Relaxed point defects in TeSO4 (Cc)

Each is one defect in a periodic cell, named by the atoms that it adds and removes. Nearby atoms may have rearranged, and its site needn't be the most stable one. Unless it was free, the lattice is the bulk crystal's, which may come from another functional.

Ti in place of one Te atom (O40S10Te9Ti, charge -4), loosely relaxed in r2SCAN:
60
Lattice="-0.6797 -6.1572 7.5817 -0.6797 6.1572 7.5817 -10.0407 0 3.7437" pbc="T T T"
O -1.069 0.501 1.604
O -1.997 -0.728 3.467
Te -2.076 1.249 3.753
O -4.829 -1.568 4.312
S -6.465 -1.577 4.733
O -3.178 0.56 5.171
O -2.657 3.076 5.243
Te -3.346 -1.422 5.602
S -8.538 1.723 6.482
O -2.422 -4.674 6.57
O -4.287 -3.13 6.71
O -9.062 -1.177 6.877
O -4.418 -0.624 6.929
O -7.332 1.043 6.901
Te -4.393 1.5 7.272
O -1.669 -0.9 7.356
O -0.708 5.401 7.411
Ti -0.827 -4.888 7.713
O -6.96 -1.682 7.982
S -8.576 -1.413 8.275
O -3.349 4.658 8.256
O -1.331 -3.038 8.387
S -1.013 -1.558 8.51
S -4.981 4.59 8.484
O -9.026 -2.79 8.669
O -5.198 3.117 8.712
O -5.392 0.623 8.792
O -6.441 -5.159 9.141
Te -5.406 -1.281 9.102
O -10.427 0.935 9.146
Te -1.776 4.719 9.46
O -9.836 -5.116 9.932
O -2.739 0.646 9.916
O -8.206 1.504 9.871
O -4.298 -4.684 10.152
S -5.978 -4.632 10.442
S -9.8 1.546 10.364
O -10.062 3.009 10.393
O -6.217 -3.157 10.483
O -6.446 -0.653 10.601
O -2.691 2.973 10.63
S -2.094 1.569 10.84
O -3.681 -1.728 10.892
Te -6.633 1.296 11.029
O -7.7 5.237 11.099
O -9.476 -1.513 11.746
O -1.76 -1.243 12.209
O -7.441 3.11 12.236
S -3.367 -1.653 12.337
O -7.664 0.54 12.421
O -9.261 -4.642 12.489
O -4.892 1.241 12.632
Te -7.964 -1.398 13.019
O -10.634 1.849 13.857
S -4.641 1.527 14.096
O -8.977 -2.889 14.165
O -8.91 -0.491 14.36
O -6.088 -1.244 14.674
Te -9.038 1.452 15.002
Te -10.311 -0.857 17.194

Ti in place of one Te atom (O40S10Te9Ti, charge -3, atomic moments summing to 0.7 μB), relaxed in r2SCAN:
60
Lattice="-0.6797 -6.1572 7.5817 -0.6797 6.1572 7.5817 -10.0407 0 3.7437" pbc="T T T"
O -1.084 0.618 1.64
O -2.132 -0.742 3.366
Te -2.247 1.265 3.75
O -4.766 -1.692 4.433
S -6.417 -1.629 4.711
O -3.236 0.527 5.202
O -8.334 1.377 5.323
Te -3.269 -1.495 5.669
O -6.15 1.452 6.274
O -2.013 -4.392 6.603
S -7.718 1.621 6.681
O -4.052 -3.118 6.868
O -9.281 -0.913 6.919
O -7.851 3.095 6.935
O -4.32 -0.662 7.042
O -1.464 -1.182 7.221
Te -4.494 1.301 7.449
O -0.671 5.639 7.449
O -7.384 -1.671 8.15
O -3.359 4.617 8.199
O -9.494 -2.876 8.341
S -8.936 -1.457 8.304
S -0.881 -1.525 8.547
S -4.939 4.602 8.491
O -5.244 3.116 8.636
O -1.118 -3.009 8.789
O -2.725 1.061 8.841
O -5.496 0.552 8.87
O -6.571 -5.051 9.02
O -10.427 1.152 9.106
Te -5.626 -1.505 9.342
Te -1.733 4.872 9.406
O -8.187 1.553 10.032
O -4.457 -4.752 10.076
O -9.378 -4.857 10.321
S -2.271 1.398 10.253
S -6.085 -4.691 10.363
S -9.937 1.589 10.446
O -3.912 -1.438 10.51
O -6.32 -3.185 10.56
O -2.739 2.763 10.576
O -10.175 3.016 10.642
O -6.603 -0.677 10.737
O -7.545 5.017 10.991
Te -6.677 1.352 11.161
Ti -10.627 -4.743 11.667
O -1.953 -1.867 11.796
O -9.344 -1.545 11.894
S -3.421 -1.707 12.012
O -3.947 -3.119 12.322
O -7.392 3.033 12.39
O -7.571 0.581 12.658
O -4.6 1.267 12.794
Te -7.802 -1.321 13.168
O -10.708 1.612 13.624
S -4.249 1.568 14.208
O -8.932 -0.556 14.455
O -6.103 -1.121 14.712
Te -9.258 1.439 14.98
Te -10.415 -0.416 17.034

Ti in place of one Te atom (O40S10Te9Ti, charge -1, atomic moments summing to 0.7 μB), loosely relaxed in r2SCAN:
60
Lattice="-0.6797 -6.1572 7.5817 -0.6797 6.1572 7.5817 -10.0407 0 3.7437" pbc="T T T"
O -0.921 0.557 1.468
O -2.156 -0.607 3.332
Te -2.228 1.372 3.775
O -4.886 -1.561 4.428
S -6.474 -1.55 4.741
O -8.185 1.272 4.869
O -2.978 3.108 5.001
O -3.188 0.62 5.226
Te -3.297 -1.391 5.652
O -6.173 1.582 6.183
S -7.802 1.562 6.309
O -3.906 -3.13 6.871
O -4.381 -0.624 7.025
O -9.212 -1.069 7.079
O -1.507 -1.058 7.091
Te -4.594 1.368 7.464
O -0.846 -3.172 8.091
O -7.195 -1.652 8.239
O -3.362 4.603 8.218
S -0.929 -1.679 8.332
S -8.823 -1.452 8.463
S -4.97 4.621 8.504
O -9.275 -2.89 8.685
O -5.296 3.14 8.675
O -5.613 0.6 8.854
O -6.525 -4.898 9.028
O -2.788 1.143 8.985
O -10.327 1.23 8.959
Te -5.648 -1.394 9.431
Te -1.803 4.84 9.44
Te -9.604 4.808 9.675
O -8.254 1.616 10.103
O -4.444 -4.536 10.151
S -6.084 -4.575 10.4
S -9.878 1.481 10.362
S -2.357 1.485 10.389
O -6.359 -3.08 10.634
O -10.241 2.911 10.701
O -2.781 2.877 10.698
O -3.764 -1.271 10.922
O -6.58 -0.57 10.861
O -7.662 4.94 10.948
O -10.631 5.276 11.203
Ti -10.622 -5.031 11.284
Te -6.691 1.433 11.311
O -9.429 -1.259 11.887
O -1.798 -1.484 12.239
S -3.411 -1.559 12.353
O -7.441 3.132 12.554
O -7.686 0.673 12.737
O -4.857 1.278 12.771
Te -7.933 -1.266 13.214
O -10.735 1.688 13.812
O -2.806 1.385 13.988
O -8.819 -3.138 14.159
S -4.359 1.523 14.177
O -8.999 -0.518 14.584
O -6.119 -1.131 14.722
Te -9.209 1.511 15.04
O -10.279 0.645 17.305

Ti in place of one Te atom (O40S10Te9Ti, charge +1, atomic moments summing to 0.7 μB), loosely relaxed in r2SCAN:
60
Lattice="-0.6797 -6.1572 7.5817 -0.6797 6.1572 7.5817 -10.0407 0 3.7437" pbc="T T T"
O -0.881 0.563 1.553
O -2.14 -0.621 3.415
Te -2.229 1.439 3.786
O -4.889 -1.592 4.405
S -6.513 -1.515 4.59
O -8.173 1.27 4.913
O -2.942 3.087 4.988
O -3.238 0.652 5.219
Te -3.349 -1.262 5.629
O -6.191 1.61 6.236
S -7.803 1.575 6.38
O -3.867 -3.308 6.981
O -4.469 -0.617 7.018
O -9.341 -1.274 7.127
O -1.562 -1.005 7.127
Te -4.658 1.394 7.53
O -0.802 -3.145 7.937
S -0.978 -1.675 8.326
O -7.278 -1.641 8.253
O -3.403 4.605 8.354
S -8.891 -1.559 8.534
S -5.026 4.622 8.524
O -5.346 3.131 8.708
O -9.22 -3.024 8.804
O -5.664 0.606 8.911
O -6.522 -4.858 8.985
O -10.448 1.216 8.979
O -2.771 1.241 9.086
Te -5.724 -1.402 9.454
Te -9.497 4.767 9.453
Te -1.85 4.692 9.599
O -8.359 1.582 10.077
O -4.473 -4.556 10.162
S -6.098 -4.578 10.392
S -10.006 1.544 10.375
S -2.309 1.526 10.474
O -10.287 3.011 10.611
O -6.393 -3.097 10.661
O -2.597 3.025 10.748
O -7.571 4.925 10.746
O -6.699 -0.583 10.858
O -3.826 -1.262 10.959
O -10.333 5.502 10.959
Te -6.829 1.428 11.266
Ti -10.586 -5.049 11.551
O -9.505 -1.162 11.973
O -1.764 -1.518 12.126
S -3.369 -1.561 12.349
O -7.533 3.178 12.434
O -7.74 0.697 12.772
O -4.874 1.106 12.847
Te -7.941 -1.24 13.213
O -2.756 1.232 13.995
O -10.743 1.55 13.992
S -4.225 1.486 14.1
O -8.844 -3.137 14.194
O -6.075 -1.178 14.698
O -8.931 -0.55 14.667
Te -9.147 1.424 15.197
O -10.047 0.624 16.652

Al in place of one Te atom (AlO40S10Te9, charge -3), loosely relaxed in r2SCAN:
60
Lattice="-0.6797 -6.1572 7.5817 -0.6797 6.1572 7.5817 -10.0407 0 3.7437" pbc="T T T"
O -1.08 0.48 1.573
O -2.075 -0.774 3.461
Te -2.156 1.213 3.787
O -4.976 -1.602 4.452
S -6.564 -1.54 4.788
O -2.904 3.082 4.964
O -3.28 0.571 5.183
O -6.485 1.917 5.328
S -7.89 1.627 5.718
Te -3.474 -1.356 5.762
O -2.194 -4.594 6.464
O -4.18 -3.215 6.893
O -4.619 -0.619 7.053
O -9.179 -1.139 7.154
O -1.667 -1.086 7.251
Te -5.162 1.446 7.58
Al -0.96 -4.922 7.76
O -7.074 -1.373 8.262
O -3.374 4.426 8.392
O -1.325 -3.148 8.461
S -1.123 -1.662 8.512
S -8.663 -1.477 8.517
O -8.863 -2.981 8.721
S -4.998 4.586 8.663
O -2.333 1.305 8.906
O -5.451 3.181 9.021
O -6.437 -5.112 9.085
O -10.42 1.144 9.187
O -4.995 0.57 9.366
Te -5.438 -1.32 9.501
Te -1.791 4.725 9.521
Te -9.543 4.932 9.536
O -4.309 -4.647 10.11
O -8.283 1.551 10.174
S -2.052 1.508 10.318
S -5.962 -4.671 10.427
S -9.906 1.566 10.519
O -6.255 -3.204 10.566
O -2.461 2.913 10.74
O -10.18 3.051 10.686
O -10.609 5.676 10.847
O -3.711 -1.276 10.926
O -6.548 -0.662 10.938
O -7.736 5.021 11.01
Te -6.71 1.32 11.383
O -9.283 -4.587 11.917
O -9.55 -1.42 11.899
O -1.705 -1.572 12.107
S -3.305 -1.615 12.348
O -7.567 3.154 12.578
O -7.757 0.597 12.776
O -4.864 1.184 12.787
Te -8.059 -1.442 13.179
O -10.394 1.757 13.928
O -9.046 -3.161 13.955
S -4.424 1.491 14.211
O -8.984 -0.638 14.623
O -6.122 -1.323 14.844
Te -8.95 1.402 15.127
O -10.028 0.697 16.523

Al in place of one Te atom (AlO40S10Te9, charge -1), loosely relaxed in r2SCAN:
60
Lattice="-0.6797 -6.1572 7.5817 -0.6797 6.1572 7.5817 -10.0407 0 3.7437" pbc="T T T"
O -1.007 0.606 1.547
Te -1.147 -1.263 1.933
O -2.175 -0.637 3.407
Te -2.262 1.356 3.845
O -4.861 -1.655 4.474
S -6.466 -1.551 4.701
O -8.264 1.171 4.928
O -3.01 3.135 5.033
O -3.256 0.607 5.269
Te -3.32 -1.449 5.738
O -6.196 1.538 6.195
S -7.858 1.522 6.322
O -3.933 -3.145 6.902
O -9.293 -1.115 7.125
O -4.433 -0.65 7.064
O -1.588 -1.119 7.264
Te -4.65 1.348 7.454
Al -0.802 -5.007 7.694
O -7.24 -1.613 8.245
S -0.878 -1.873 8.343
O -3.393 4.59 8.289
S -8.866 -1.533 8.496
S -5.002 4.614 8.479
O -9.217 -2.998 8.664
O -5.339 3.138 8.664
O -5.647 0.609 8.881
O -6.539 -4.896 9.042
O -2.774 1.223 9.037
O -10.414 1.243 9.103
Te -5.691 -1.369 9.447
Te -9.557 4.843 9.504
O -4.477 -4.556 10.203
O -8.339 1.634 10.209
S -6.11 -4.573 10.425
S -2.317 1.525 10.427
S -9.962 1.605 10.481
O -6.399 -3.086 10.666
O -2.577 2.974 10.724
O -10.267 3.086 10.691
O -3.801 -1.268 10.937
O -6.639 -0.559 10.872
O -7.564 4.886 10.878
O -10.401 5.644 10.94
Te -6.736 1.46 11.368
O -10.622 -3.242 11.503
O -9.472 -1.189 11.962
O -1.773 -1.557 12.154
S -3.396 -1.549 12.351
O -7.496 3.138 12.568
O -4.847 1.334 12.731
O -7.673 0.654 12.812
Te -7.898 -1.316 13.201
O -10.686 1.538 13.877
O -2.852 1.354 14.026
O -8.838 -3.151 14.117
S -4.375 1.49 14.17
O -6.078 -1.205 14.647
O -8.915 -0.601 14.63
Te -9.159 1.4 15.083
O -10.096 0.645 16.535

Al in place of one Te atom (AlO40S10Te9, charge -2, atomic moments summing to 0.7 μB), loosely relaxed in r2SCAN:
60
Lattice="-0.6797 -6.1572 7.5817 -0.6797 6.1572 7.5817 -10.0407 0 3.7437" pbc="T T T"
O -1.033 0.547 1.58
O -2.116 -0.696 3.427
Te -2.195 1.293 3.818
O -4.92 -1.625 4.477
S -6.513 -1.56 4.785
O -2.985 3.116 5.022
O -3.247 0.575 5.238
O -6.497 1.742 5.575
Te -3.361 -1.449 5.721
S -7.949 1.603 5.818
O -2.151 -4.631 6.43
O -4.06 -3.159 6.873
O -4.424 -0.656 7.085
O -9.243 -1.153 7.166
O -1.632 -1.055 7.193
Te -4.559 1.367 7.521
Al -0.903 -4.902 7.745
O -7.139 -1.495 8.231
O -3.325 4.548 8.311
O -1.287 -3.13 8.369
S -1.099 -1.649 8.464
S -8.75 -1.52 8.529
S -4.944 4.555 8.564
O -9.002 -3.003 8.736
O -5.216 3.082 8.846
O -6.462 -5.055 9.077
O -5.383 0.577 9.077
O -2.531 1.132 9.152
O -10.43 1.192 9.155
Te -5.576 -1.373 9.475
Te -1.767 4.815 9.516
Te -9.582 4.894 9.552
O -4.387 -4.595 10.172
O -8.33 1.613 10.196
S -6.03 -4.646 10.443
S -2.122 1.512 10.517
S -9.952 1.577 10.516
O -6.349 -3.172 10.611
O -10.265 3.049 10.726
O -2.493 2.95 10.785
O -6.614 -0.628 10.883
O -10.578 5.671 10.896
O -3.787 -1.247 10.963
O -7.672 4.949 10.995
Te -6.758 1.368 11.388
O -9.54 -1.391 11.888
O -9.227 -4.594 11.96
O -1.761 -1.568 12.145
S -3.374 -1.571 12.376
O -7.516 3.125 12.604
O -7.759 0.601 12.783
O -4.837 1.255 12.755
Te -8.045 -1.453 13.176
O -9.053 -3.132 13.974
O -10.499 1.678 13.958
S -4.373 1.509 14.173
O -8.966 -0.643 14.626
O -6.089 -1.322 14.757
Te -8.993 1.371 15.128
O -10.037 0.658 16.541

Mn in place of one Te atom (MnO40S10Te9, charge +3, atomic moments summing to 2.1 μB), loosely relaxed in r2SCAN:
60
Lattice="-0.6797 -6.1572 7.5817 -0.6797 6.1572 7.5817 -10.0407 0 3.7437" pbc="T T T"
O -0.83 0.774 1.388
Te -1.04 -1.207 1.871
O -2.081 -0.425 3.294
Te -2.236 1.495 3.745
O -5.063 -1.328 4.45
S -6.624 -1.516 4.614
O -8.213 1.115 4.731
O -3.163 0.731 5.244
Te -3.391 -1.156 5.649
S -7.977 1.548 6.179
O -6.553 1.4 6.443
O -1.481 -1.11 6.924
O -9.34 -0.984 7.138
O -4.276 -0.61 7.188
Te -4.41 1.462 7.9
S -0.968 -1.834 8.141
O -7.359 -1.573 8.301
O -3.34 4.681 8.318
S -8.961 -1.429 8.524
O -9.382 -2.897 8.674
S -4.939 4.611 8.669
O -6.531 -4.782 8.962
O -10.33 1.445 8.961
O -2.731 1.363 8.961
O -5.08 3.098 9.048
O -5.512 0.59 9.143
Te -5.788 -1.455 9.498
Te -9.431 4.79 9.628
O -8.235 1.573 10.133
O -4.503 -4.48 10.189
S -6.143 -4.576 10.4
S -9.913 1.602 10.377
S -2.406 1.679 10.529
O -6.484 -3.126 10.736
O -3.777 -1.319 10.724
O -2.562 3.157 10.669
O -7.671 4.866 10.668
O -10.113 3.069 10.759
O -6.744 -0.64 10.932
O -10.423 5.504 11.069
Mn -10.509 -4.995 11.312
Te -6.756 1.345 11.348
O -10.379 -3.139 11.368
S -3.424 -1.431 12.149
O -9.686 -0.967 12.149
O -2.012 -1.044 12.302
O -7.518 3.17 12.423
O -3.651 -2.81 12.628
O -4.329 -0.49 12.895
O -7.693 0.679 12.889
Te -8.096 -1.175 13.321
O -4.886 1.991 13.434
O -2.623 1.385 13.928
O -9.231 -3.29 14.065
S -4.071 1.042 14.166
O -10.915 1.4 14.17
O -8.986 -0.505 14.838
O -6.206 -1.389 14.904
Te -9.22 1.503 15.355
O -9.992 0.733 16.926

Mn in place of one Te atom (MnO40S10Te9, charge +1, atomic moments summing to 2.2 μB), loosely relaxed in r2SCAN:
60
Lattice="-0.6797 -6.1572 7.5817 -0.6797 6.1572 7.5817 -10.0407 0 3.7437" pbc="T T T"
O -0.897 0.576 1.532
O -2.09 -0.613 3.341
Te -2.226 1.426 3.737
O -4.914 -1.596 4.461
S -6.543 -1.527 4.63
O -8.228 1.324 4.835
O -2.962 3.075 4.955
O -3.212 0.627 5.179
Te -3.336 -1.274 5.617
O -6.281 1.527 6.218
S -7.847 1.569 6.349
O -1.949 -4.819 6.51
O -1.44 -1.235 7.002
O -3.815 -3.273 7.082
O -9.296 -1.27 7.062
O -4.359 -0.601 7.064
Te -4.62 1.407 7.559
O -7.255 -1.636 8.234
S -0.969 -1.68 8.349
O -3.37 4.615 8.285
O -1.019 -3.205 8.42
S -8.878 -1.551 8.476
S -4.979 4.623 8.556
O -9.222 -3.011 8.753
O -5.284 3.129 8.758
O -6.544 -4.864 8.95
O -5.624 0.609 8.927
O -2.774 1.286 8.903
O -10.442 1.285 8.994
Te -5.714 -1.412 9.456
Te -1.791 4.738 9.501
Te -9.549 4.837 9.512
O -4.477 -4.585 10.123
O -8.35 1.617 10.101
S -6.109 -4.596 10.357
S -2.354 1.526 10.353
S -10.014 1.582 10.392
O -6.389 -3.117 10.641
O -2.614 3.003 10.637
O -10.293 3.04 10.681
O -6.72 -0.594 10.84
O -7.583 4.931 10.789
O -3.846 -1.242 10.966
O -10.356 5.582 11.042
Te -6.843 1.41 11.296
Mn -10.596 -4.963 11.579
O -9.44 -1.373 11.92
O -1.81 -1.473 12.185
S -3.417 -1.569 12.361
O -7.556 3.161 12.458
O -7.765 0.663 12.775
O -4.766 1.125 12.966
Te -7.945 -1.305 13.235
O -10.793 1.497 13.918
O -8.837 -3.13 14.204
S -4.138 1.53 14.214
O -8.975 -0.573 14.65
O -6.115 -1.174 14.761
Te -9.185 1.402 15.145
O -10.082 0.655 16.631

Mn in place of one Te atom (MnO40S10Te9, charge -1, atomic moments summing to 3.8 μB), loosely relaxed in r2SCAN:
60
Lattice="-0.6797 -6.1572 7.5817 -0.6797 6.1572 7.5817 -10.0407 0 3.7437" pbc="T T T"
O -1.056 0.556 1.618
O -2.181 -0.73 3.393
Te -2.245 1.264 3.738
O -4.895 -1.638 4.471
S -6.502 -1.557 4.714
O -8.201 1.379 4.829
O -3.02 3.114 4.979
O -3.246 0.564 5.209
Te -3.335 -1.452 5.701
O -6.199 1.517 6.173
S -7.819 1.564 6.292
O -2.021 -4.52 6.391
O -8.08 3.022 6.648
O -3.984 -3.127 6.933
O -9.279 -1.174 7.107
O -1.485 -1.16 7.141
O -4.394 -0.635 7.074
Te -4.602 1.347 7.471
O -7.223 -1.638 8.236
O -3.392 4.552 8.252
O -1.067 -3.136 8.54
S -0.947 -1.625 8.454
S -8.845 -1.541 8.49
S -4.99 4.594 8.504
O -9.205 -3.005 8.701
O -5.34 3.12 8.679
O -5.611 0.602 8.886
O -6.565 -4.934 9.035
O -2.751 1.166 8.951
O -10.37 1.23 9.086
Te -5.665 -1.386 9.446
Te -9.606 4.849 9.507
Te -1.811 4.847 9.458
O -4.464 -4.631 10.121
O -8.291 1.663 10.189
S -6.096 -4.613 10.407
S -2.333 1.47 10.371
S -9.935 1.582 10.46
O -6.348 -3.124 10.646
O -2.654 2.896 10.664
O -10.267 3.052 10.694
O -3.822 -1.238 10.931
O -6.645 -0.581 10.854
O -7.615 4.921 10.909
O -10.483 5.647 10.953
Mn -10.692 -4.821 11.442
Te -6.73 1.436 11.358
O -9.411 -1.407 11.917
O -1.793 -1.544 12.138
S -3.428 -1.578 12.344
O -7.503 3.122 12.55
O -7.682 0.639 12.794
O -4.772 1.309 12.803
Te -7.89 -1.337 13.213
O -10.705 1.534 13.86
S -4.256 1.557 14.2
O -8.953 -0.6 14.602
O -6.119 -1.151 14.711
Te -9.177 1.388 15.074
O -10.119 0.651 16.535

Mn in place of one Te atom (MnO40S10Te9, charge -3, atomic moments summing to 4 μB), loosely relaxed in r2SCAN:
60
Lattice="-0.6797 -6.1572 7.5817 -0.6797 6.1572 7.5817 -10.0407 0 3.7437" pbc="T T T"
O -0.96 0.559 1.677
O -2.08 -0.743 3.427
Te -2.132 1.219 3.717
O -4.909 -1.593 4.42
S -6.51 -1.539 4.724
O -3.029 3.141 5.022
O -3.222 0.563 5.178
Te -3.374 -1.404 5.691
O -6.318 1.666 5.736
S -7.803 1.589 5.876
O -2.335 -4.454 6.245
O -4.295 -3.128 6.777
O -4.449 -0.607 7.034
O -9.2 -1.257 7.173
O -1.664 -0.989 7.26
Te -4.436 1.407 7.52
Mn -0.79 -4.744 7.561
O -7.102 -1.596 8.23
O -3.262 4.598 8.265
S -8.703 -1.583 8.542
O -1.426 -2.954 8.642
S -1.138 -1.501 8.575
S -4.875 4.574 8.567
O -8.988 -3.056 8.805
O -5.086 3.102 8.889
O -5.443 0.607 8.97
O -10.408 0.992 9.031
O -6.478 -5.074 9.096
Te -5.523 -1.335 9.442
O -2.643 0.975 9.392
Te -9.629 4.759 9.537
Te -1.699 4.839 9.468
O -4.358 -4.669 10.094
O -8.384 1.593 10.126
S -5.982 -4.649 10.438
S -9.962 1.433 10.397
O -6.245 -3.166 10.594
O -10.399 2.882 10.588
S -2.147 1.495 10.676
O -6.596 -0.612 10.835
O -2.489 2.951 10.792
O -7.666 4.948 10.932
O -10.612 5.49 10.906
O -3.826 -1.2 10.99
Te -6.757 1.381 11.364
O -9.537 -1.441 11.919
O -8.967 -4.484 12.016
O -1.773 -1.598 12.088
S -3.392 -1.571 12.389
O -7.518 3.154 12.568
O -7.815 0.612 12.716
O -5.043 1.224 12.698
Te -8.038 -1.464 13.157
O -10.534 1.619 14.017
O -8.88 -3.137 14.07
S -4.495 1.579 14.106
O -8.935 -0.669 14.63
O -6.063 -1.337 14.774
Te -9.015 1.309 15.168
O -10.041 0.572 16.588

Mn in place of one Te atom (MnO40S10Te9, charge -2, atomic moments summing to 4.7 μB), loosely relaxed in r2SCAN:
60
Lattice="-0.6797 -6.1572 7.5817 -0.6797 6.1572 7.5817 -10.0407 0 3.7437" pbc="T T T"
O -1.014 0.558 1.621
O -2.138 -0.733 3.389
Te -2.175 1.237 3.71
O -4.889 -1.587 4.436
S -6.485 -1.534 4.706
O -8.083 1.425 4.909
O -3.044 3.148 4.969
O -3.208 0.572 5.189
Te -3.327 -1.432 5.694
O -6.065 1.594 6.235
O -2.247 -4.48 6.262
S -7.722 1.588 6.347
O -8.01 3.033 6.739
O -4.183 -3.109 6.797
O -9.243 -1.232 7.121
O -4.386 -0.608 7.054
O -1.557 -1.115 7.172
Te -4.532 1.378 7.485
O -3.355 4.576 8.239
O -7.203 -1.636 8.278
S -8.817 -1.547 8.518
S -1.056 -1.529 8.533
S -4.957 4.616 8.494
O -1.231 -3.001 8.656
O -5.288 3.138 8.688
O -9.171 -3.007 8.787
O -5.554 0.616 8.893
O -10.356 1.12 8.967
O -2.72 1.142 9.038
O -6.568 -4.959 9.08
Te -5.606 -1.37 9.449
Te -1.761 4.853 9.428
Te -9.641 4.752 9.537
O -4.442 -4.674 10.109
O -8.354 1.599 10.158
S -6.049 -4.62 10.432
S -9.944 1.468 10.37
S -2.315 1.475 10.449
O -10.351 2.926 10.605
O -6.28 -3.125 10.656
O -2.643 2.905 10.705
O -3.795 -1.259 10.867
O -6.575 -0.579 10.871
O -7.627 4.914 10.901
O -10.553 5.5 10.944
Mn -10.673 -4.76 11.366
Te -6.715 1.444 11.37
O -9.464 -1.41 11.95
O -1.793 -1.576 12.09
S -3.415 -1.563 12.306
O -4.962 1.319 12.647
O -7.478 3.147 12.566
O -7.728 0.656 12.771
Te -7.941 -1.324 13.186
O -10.685 1.553 13.942
S -4.407 1.583 14.086
O -8.947 -0.601 14.625
O -6.09 -1.169 14.698
Te -9.169 1.368 15.161
O -10.124 0.608 16.598

Mn in place of one Te atom (MnO40S10Te9, atomic moments summing to 2.9 μB), loosely relaxed in r2SCAN:
60
Lattice="-0.6797 -6.1572 7.5817 -0.6797 6.1572 7.5817 -10.0407 0 3.7437" pbc="T T T"
O -0.943 0.587 1.498
O -2.113 -0.622 3.306
Te -2.276 1.377 3.796
O -4.921 -1.636 4.497
S -6.528 -1.561 4.686
O -8.257 1.349 4.815
O -2.995 3.104 4.992
O -3.225 0.588 5.217
Te -3.329 -1.435 5.698
O -6.272 1.502 6.183
S -7.855 1.555 6.3
O -1.964 -4.661 6.492
O -8.14 3.018 6.627
O -3.856 -3.121 6.974
O -9.283 -1.261 7.06
O -1.469 -1.231 7.059
O -4.358 -0.627 7.088
Te -4.6 1.361 7.498
O -7.24 -1.625 8.229
O -3.363 4.574 8.238
S -0.976 -1.672 8.404
O -1.048 -3.187 8.504
S -8.862 -1.551 8.467
S -4.972 4.595 8.507
O -9.203 -3.011 8.742
O -5.287 3.118 8.729
O -5.601 0.592 8.902
O -2.74 1.261 8.879
O -6.549 -4.873 8.955
O -10.396 1.3 9.028
Te -5.702 -1.401 9.461
Te -9.567 4.833 9.524
Te -1.803 4.765 9.457
O -4.502 -4.585 10.149
O -8.319 1.63 10.161
S -2.337 1.527 10.325
S -6.128 -4.593 10.366
S -9.966 1.592 10.425
O -6.414 -3.116 10.639
O -2.605 2.994 10.607
O -10.264 3.059 10.707
O -3.825 -1.246 10.949
O -6.677 -0.583 10.858
O -7.6 4.894 10.852
O -10.416 5.616 11.006
Te -6.787 1.421 11.354
Mn -10.702 -4.917 11.512
O -9.451 -1.373 11.94
O -1.804 -1.503 12.178
S -3.42 -1.559 12.357
O -7.547 3.125 12.527
O -7.704 0.638 12.812
O -4.707 1.325 12.844
Te -7.927 -1.343 13.235
O -10.762 1.486 13.896
S -4.246 1.544 14.246
O -6.108 -1.214 14.703
O -8.95 -0.594 14.652
Te -9.17 1.395 15.129
O -10.084 0.648 16.605

Mn in place of one Te atom (MnO40S10Te9, charge +2, atomic moments summing to 2.9 μB), loosely relaxed in r2SCAN:
60
Lattice="-0.6797 -6.1572 7.5817 -0.6797 6.1572 7.5817 -10.0407 0 3.7437" pbc="T T T"
O -0.805 0.714 1.537
O -2.086 -0.475 3.355
Te -2.193 1.48 3.734
O -4.971 -1.411 4.312
S -6.557 -1.498 4.542
O -8.143 1.214 4.927
O -3.217 0.746 5.194
Te -3.421 -1.148 5.583
S -7.902 1.583 6.44
O -6.314 1.689 6.373
O -1.88 -4.817 6.48
O -4.489 -0.599 7.008
O -9.384 -1.228 7.061
O -1.589 -1.124 7.104
Te -4.694 1.491 7.648
O -7.376 -1.598 8.243
S -0.997 -1.812 8.291
O -3.432 4.65 8.367
S -8.984 -1.521 8.491
S -5.026 4.626 8.624
O -9.333 -2.973 8.762
O -6.448 -4.793 8.904
O -5.292 3.106 8.877
O -5.669 0.605 8.984
O -10.392 1.37 9.019
O -2.808 1.406 9.042
Te -5.796 -1.424 9.419
Te -1.773 4.813 9.523
Te -9.443 4.848 9.622
O -4.414 -4.475 10.126
O -8.281 1.583 10.152
S -6.069 -4.569 10.327
S -9.971 1.594 10.431
S -2.435 1.657 10.482
O -7.62 4.867 10.618
O -6.408 -3.116 10.657
O -3.75 -1.283 10.693
O -2.554 3.171 10.726
O -10.188 3.053 10.768
O -6.743 -0.639 10.867
O -10.288 5.534 11.156
Te -6.791 1.329 11.336
Mn -10.443 -4.99 11.545
O -10.461 -3.146 11.521
S -3.422 -1.414 12.122
O -9.675 -0.988 12.18
O -2.003 -1.028 12.308
O -7.499 3.209 12.407
O -3.631 -2.812 12.566
O -4.319 -0.503 12.884
O -7.693 0.669 12.87
Te -8.057 -1.26 13.315
O -4.786 2.042 13.486
O -10.877 1.432 14.128
O -9.046 -3.146 14.2
S -4.016 1.074 14.24
O -6.213 -1.257 14.836
O -8.967 -0.535 14.81
Te -9.223 1.452 15.255
O -9.937 0.692 16.86
